Relaxed structures: I41/amd Mo2N(001) on P42/mnm MgF2(100)

3 cells of Mo2N(001) on 4 of MgF2(100), with [110] along [001]; the film is strained by +1.6% and +0.6% in the plane and −0.9% along its normal. The learned potential PET-MAD placed the film on the substrate, for up to three pairs of terminations. DFT then relaxed up to 6 Å on each side of the interface, with the rest of the substrate held and the rest of the film rigid, and the same atoms of each slab alone.

The interface (64 F, 32 Mg, 36 Mo and 18 N atoms), relaxed in r2SCAN+rVV10:
150
Lattice="-6.0533 0 0 -3.0267 -9.1727 0 0 0 43.2" pbc="T T F"
F -6.054 -7.535 6.589
F -3.028 -7.535 6.589
F -6.054 -2.948 6.589
F -3.028 -2.948 6.589
Mg -7.567 -6.936 7.571
Mg -4.541 -6.936 7.571
Mg -4.541 -2.35 7.571
Mg -1.514 -2.35 7.571
F -6.054 -5.865 8.418
F -3.027 -5.865 8.418
F -6.054 -1.279 8.418
F -3.027 -1.279 8.418
F -7.567 -8.22 9.031
F -4.541 -8.22 9.031
F -4.541 -3.634 9.031
F -1.514 -3.634 9.031
Mg -6.054 -9.17 9.909
Mg -3.027 -9.17 9.909
Mg -6.054 -4.583 9.909
Mg -3.027 -4.583 9.909
F -7.567 -5.513 10.797
F -4.54 -5.513 10.797
F -4.54 -0.927 10.797
F -1.514 -0.927 10.797
F -6.053 -7.798 11.318
F -3.027 -7.798 11.318
F -6.053 -3.212 11.318
F -3.027 -3.212 11.318
Mg -7.567 -6.88 12.218
Mg -4.54 -6.88 12.218
Mg -4.54 -2.293 12.218
Mg -1.513 -2.293 12.218
F -6.053 -5.975 13.123
F -3.027 -5.975 13.123
F -6.053 -1.388 13.123
F -3.027 -1.388 13.123
F -7.567 -8.268 13.607
F -4.54 -8.268 13.607
F -4.54 -3.682 13.607
F -1.513 -3.682 13.607
Mg -6.053 -4.586 14.511
Mg -3.027 -4.586 14.511
Mg -3.027 0 14.511
Mg 0 0 14.511
F -7.567 -5.491 15.416
F -4.54 -5.491 15.416
F -4.54 -0.905 15.416
F -1.513 -0.905 15.416
F -6.053 -7.784 15.9
F -3.027 -7.784 15.9
F -6.053 -3.198 15.9
F -3.027 -3.198 15.9
Mg -7.567 -6.88 16.805
Mg -4.54 -6.88 16.805
Mg -4.54 -2.293 16.805
Mg -1.513 -2.293 16.805
F -6.053 -5.975 17.709
F -3.027 -5.975 17.709
F -6.053 -1.388 17.709
F -3.027 -1.388 17.709
F -7.567 -8.268 18.193
F -4.54 -8.268 18.193
F -4.54 -3.682 18.193
F -1.513 -3.682 18.193
Mg -6.053 -4.586 19.098
Mg -3.027 -4.586 19.098
Mg -3.027 0 19.098
Mg 0 0 19.098
F -4.541 -0.908 19.942
F -1.513 -0.909 19.94
F -7.57 -5.529 20.047
F -4.537 -5.532 20.041
F -6.054 -3.188 20.484
F -3.028 -3.17 20.459
F -6.055 -7.848 20.579
F -3.026 -7.85 20.589
Mg -4.538 -2.213 21.349
Mg -1.518 -2.217 21.346
Mg -7.564 -6.956 21.507
Mg -4.545 -6.957 21.499
F -6.059 -1.29 22.209
F -3.023 -1.296 22.217
F -6.049 -5.956 22.324
F -3.033 -5.993 22.359
F -4.514 -3.592 22.707
F -1.545 -3.579 22.725
F -7.537 -8.291 23.059
F -4.571 -8.288 23.064
Mg -6.054 -4.445 23.543
Mg -3.034 -4.521 23.616
Mg -6.056 -0.162 23.89
Mg -3.023 -0.237 23.909
F -4.574 -1.419 24.378
F -1.478 -1.413 24.431
F -7.521 -5.185 24.531
F -4.595 -5.116 24.589
N -3.035 -0.127 26.289
N -6.054 -3.251 26.362
N -3.039 -6.294 26.52
Mo -4.495 -7.862 26.631
Mo -4.523 -1.665 26.569
Mo -7.687 -7.889 26.736
Mo -7.57 -4.809 26.659
Mo -1.538 -1.742 26.665
Mo -4.591 -4.836 26.761
Mo -3.061 -3.267 28.346
Mo -6.078 -6.315 28.391
Mo -6.071 -0.234 28.352
Mo -6.131 -3.308 28.482
Mo -3.078 -0.262 28.455
N -4.62 -7.911 28.629
Mo -3.09 -6.351 28.604
N -4.602 -1.786 28.616
N -7.633 -4.826 28.695
Mo -7.623 -7.875 30.395
Mo -4.591 -4.808 30.39
Mo -1.579 -1.75 30.399
N -6.109 -6.344 30.497
N -3.088 -3.283 30.471
N -6.11 -0.235 30.478
Mo -4.605 -7.897 30.706
Mo -7.643 -4.835 30.726
Mo -4.615 -1.785 30.691
Mo -3.085 -6.35 32.294
Mo -6.112 -3.292 32.294
Mo -3.085 -0.234 32.294
N -7.668 -7.918 32.475
N -4.641 -4.861 32.475
N -1.615 -1.803 32.475
Mo -6.122 -6.389 32.579
Mo -3.095 -3.332 32.579
Mo -6.122 -0.274 32.579
N -3.134 -6.367 34.35
N -6.16 -3.309 34.35
N -3.134 -0.252 34.35
Mo -4.657 -7.868 34.456
Mo -1.63 -4.811 34.456
Mo -4.657 -1.753 34.456
Mo -7.625 -7.9 34.585
Mo -4.598 -4.843 34.585
Mo -1.572 -1.785 34.585
Mo -2.992 -6.447 36.33
Mo -6.146 -6.342 36.266
Mo -6.019 -3.389 36.33
Mo -3.119 -3.284 36.266
Mo -2.992 -0.331 36.33
Mo -0.092 -0.227 36.266
N -4.651 -7.839 36.603
N -1.625 -4.781 36.603
N -4.651 -1.724 36.603

The strained slab of I41/amd Mo2N(001) alone (36 Mo and 18 N atoms), relaxed in r2SCAN+rVV10:
54
Lattice="-6.0533 0 0 -3.0267 -9.1727 0 0 0 24" pbc="T T F"
N -3.118 -6.293 6.872
N -6.145 -3.235 6.873
N -3.118 -0.178 6.872
Mo -4.632 -7.821 7.137
Mo -1.607 -4.763 7.138
Mo -4.633 -1.704 7.138
Mo -7.664 -7.821 7.24
Mo -4.638 -4.763 7.239
Mo -1.611 -1.706 7.24
Mo -6.144 -6.289 8.872
Mo -3.119 -3.233 8.872
Mo -0.091 -0.174 8.872
Mo -3.135 -6.301 9.015
Mo -6.16 -3.245 9.016
Mo -3.135 -0.186 9.015
N -4.649 -7.828 9.133
N -1.622 -4.771 9.133
N -4.648 -1.713 9.133
Mo -7.676 -7.818 10.899
Mo -4.65 -4.761 10.899
Mo -1.623 -1.703 10.899
N -6.161 -6.299 10.992
N -3.135 -3.241 10.992
N -0.108 -0.184 10.992
Mo -4.651 -7.843 11.213
Mo -1.624 -4.786 11.213
Mo -4.652 -1.729 11.214
Mo -3.129 -6.3 12.801
Mo -6.156 -3.242 12.801
Mo -3.129 -0.184 12.801
N -7.712 -7.868 12.982
N -4.686 -4.811 12.982
N -1.659 -1.753 12.982
Mo -6.166 -6.339 13.086
Mo -3.14 -3.282 13.086
Mo -0.113 -0.224 13.086
N -3.178 -6.317 14.856
N -6.205 -3.259 14.856
N -3.178 -0.202 14.856
Mo -4.701 -7.818 14.963
Mo -1.675 -4.76 14.963
Mo -4.701 -1.703 14.963
Mo -7.669 -7.85 15.092
Mo -4.643 -4.792 15.092
Mo -1.616 -1.735 15.092
Mo -3.036 -6.396 16.836
Mo -6.19 -6.292 16.773
Mo -6.063 -3.339 16.836
Mo -3.163 -3.234 16.773
Mo -3.036 -0.281 16.836
Mo -0.137 -0.176 16.773
N -4.696 -7.789 17.11
N -1.669 -4.731 17.11
N -4.696 -1.674 17.11
